Relaxed structures: Pm-3m HoHg(100) on Fd-3m Co3O4(100)

5 cells of HoHg(100) on 2 of Co3O4(100), with [02-1] along [001]; the film is strained by −2.0% and −2.0% in the plane and +2.6% along its normal. The learned potential PET-MAD placed the film on the substrate, for up to three pairs of terminations. DFT then relaxed up to 6 Å on each side of the interface, with the rest of the substrate held and the rest of the film rigid, and the same atoms of each slab alone.

The slab of Fd-3m Co3O4(100) alone (66 Co and 88 O atoms), relaxed in r2SCAN+rVV10:
154
Lattice="5.6737 5.6737 0 -5.6737 5.6737 0 0 0 35.84" pbc="T T F"
O -1.564 5.674 6.784
O 4.109 5.674 6.784
Co -2.837 7.092 6.887
Co 2.837 7.092 6.887
O 1.564 2.837 6.991
O 1.564 8.511 6.991
Co 0 0 7.89
Co 0 5.674 7.89
O -2.837 4.109 8.79
O 2.837 4.109 8.79
O -2.837 7.238 8.79
O 2.837 7.238 8.79
Co -1.418 2.837 8.893
Co 1.418 2.837 8.893
Co -1.418 8.511 8.893
Co 1.418 8.511 8.893
O 0 1.564 8.996
O 0 4.109 8.996
O 0 7.238 8.996
O 0 9.783 8.996
Co -2.837 5.674 9.896
Co 2.837 5.674 9.896
O -1.272 2.837 10.796
O 1.272 2.837 10.796
O -1.272 8.511 10.796
O 1.272 8.511 10.796
Co 0 1.418 10.899
Co 0 4.255 10.899
Co 0 7.092 10.899
Co 0 9.929 10.899
O -4.401 5.674 11.002
O -1.272 5.674 11.002
O 1.272 5.674 11.002
O 4.401 5.674 11.002
Co -2.837 2.837 11.902
Co 2.837 2.837 11.902
O 0 1.272 12.802
O 0 4.401 12.802
O 0 6.946 12.802
O 0 10.075 12.802
Co -4.255 5.674 12.905
Co -1.418 5.674 12.905
Co 1.418 5.674 12.905
Co 4.255 5.674 12.905
O -2.837 4.401 13.008
O 2.837 4.401 13.008
O -2.837 6.946 13.008
O 2.837 6.946 13.008
Co 0 2.837 13.908
Co 0 8.511 13.908
O -4.109 5.674 14.808
O -1.564 5.674 14.808
O 1.564 5.674 14.808
O 4.109 5.674 14.808
Co -2.837 4.255 14.911
Co 2.837 4.255 14.911
Co -2.837 7.092 14.911
Co 2.837 7.092 14.911
O -1.564 2.837 15.014
O 1.564 2.837 15.014
O -1.564 8.511 15.014
O 1.564 8.511 15.014
Co 0 0 15.914
Co 0 5.674 15.914
O -2.837 4.109 16.814
O 2.837 4.109 16.814
O -2.837 7.238 16.814
O 2.837 7.238 16.814
Co -1.418 2.837 16.917
Co 1.418 2.837 16.917
Co -1.418 8.511 16.917
Co 1.418 8.511 16.917
O 0 1.564 17.02
O 0 4.109 17.02
O 0 7.238 17.02
O 0 9.783 17.02
Co -2.837 5.674 17.92
Co 2.837 5.674 17.92
O -1.272 2.837 18.82
O 1.272 2.837 18.82
O -1.272 8.511 18.82
O 1.272 8.511 18.82
Co 0 1.418 18.923
Co 0 4.255 18.923
Co 0 7.092 18.923
Co 0 9.929 18.923
O -4.401 5.674 19.026
O -1.272 5.674 19.026
O 1.272 5.674 19.026
O 4.401 5.674 19.026
Co -2.837 2.837 19.926
Co 2.837 2.837 19.926
O 0 1.272 20.826
O 0 4.401 20.826
O 0 6.946 20.826
O 0 10.075 20.826
Co -4.255 5.674 20.929
Co -1.418 5.674 20.929
Co 1.418 5.674 20.929
Co 4.255 5.674 20.929
O -2.837 4.401 21.032
O 2.837 4.401 21.032
O -2.837 6.946 21.032
O 2.837 6.946 21.032
Co 0 2.837 21.932
Co 0 8.511 21.932
O -4.109 5.674 22.832
O -1.564 5.674 22.832
O 1.564 5.674 22.832
O 4.109 5.674 22.832
Co -2.837 4.255 22.935
Co 2.837 4.255 22.935
Co -2.837 7.092 22.935
Co 2.837 7.092 22.935
O -1.564 2.837 23.038
O 1.564 2.837 23.038
O -1.564 8.511 23.038
O 1.564 8.511 23.038
Co -0.005 5.656 23.938
Co -0.005 11.33 23.938
O -2.838 4.101 24.831
O 2.835 4.101 24.831
O -2.836 7.233 24.835
O 2.838 7.233 24.835
Co -1.419 2.835 24.942
Co 1.421 2.834 24.932
Co -1.419 8.509 24.942
Co 1.421 8.508 24.932
O 0.002 1.582 25.003
O -0.002 4.096 25.042
O 0.002 7.255 25.003
O -0.002 9.769 25.042
Co -2.757 5.651 25.964
Co 2.917 5.651 25.964
O 1.296 2.83 26.824
O 1.296 8.504 26.824
Co 0.016 1.377 26.886
O -1.255 2.827 26.883
Co 0.016 7.05 26.886
O -1.255 8.5 26.883
Co 0.016 4.253 26.985
O -4.384 5.694 27.01
O -1.201 5.684 26.977
O 1.29 5.694 27.01
O 4.473 5.684 26.978
Co 0.016 9.926 26.985
Co -2.837 8.136 27.87
Co 2.837 8.135 27.87
O 0.285 4.354 28.793
O 0.284 10.03 28.792
Co -4.378 5.721 28.862
Co 1.296 5.721 28.862
O -3.217 6.938 29.13
O 2.457 6.938 29.131

The strained slab of Pm-3m HoHg(100) alone (20 Hg and 20 Ho atoms), relaxed in r2SCAN+rVV10:
40
Lattice="5.6737 5.6737 0 -5.6737 5.6737 0 0 0 26.88" pbc="T T F"
Ho -0.583 2.135 7.165
Ho 2.826 3.27 7.165
Ho -1.718 5.541 7.17
Ho 1.686 6.674 7.165
Ho 0.554 10.08 7.165
Hg -2.853 3.268 8.82
Hg 0.555 4.404 8.817
Hg 3.956 5.541 8.82
Hg -3.989 6.677 8.821
Hg -0.58 7.812 8.823
Ho -0.582 2.136 10.746
Ho 2.822 3.27 10.746
Ho -1.716 5.539 10.744
Ho 1.688 6.674 10.745
Ho 0.553 10.079 10.745
Hg -2.851 3.27 12.559
Hg 0.553 4.405 12.559
Hg 3.957 5.54 12.559
Hg -3.986 6.675 12.559
Hg -0.582 7.809 12.559
Ho -0.582 2.136 14.437
Ho 2.823 3.27 14.437
Ho -1.716 5.54 14.437
Ho 1.688 6.675 14.437
Ho 0.553 10.079 14.437
Hg -2.845 3.275 16.371
Hg 0.56 4.41 16.371
Hg 3.964 5.544 16.371
Hg -3.979 6.679 16.371
Hg -0.575 7.814 16.371
Ho -0.585 2.136 18.279
Ho 2.819 3.271 18.279
Ho -1.719 5.541 18.279
Ho 1.685 6.675 18.279
Ho 0.55 10.08 18.279
Hg -2.855 3.271 20.021
Hg 0.549 4.406 20.021
Hg 3.953 5.541 20.021
Hg -3.99 6.675 20.021
Hg -0.586 7.81 20.021
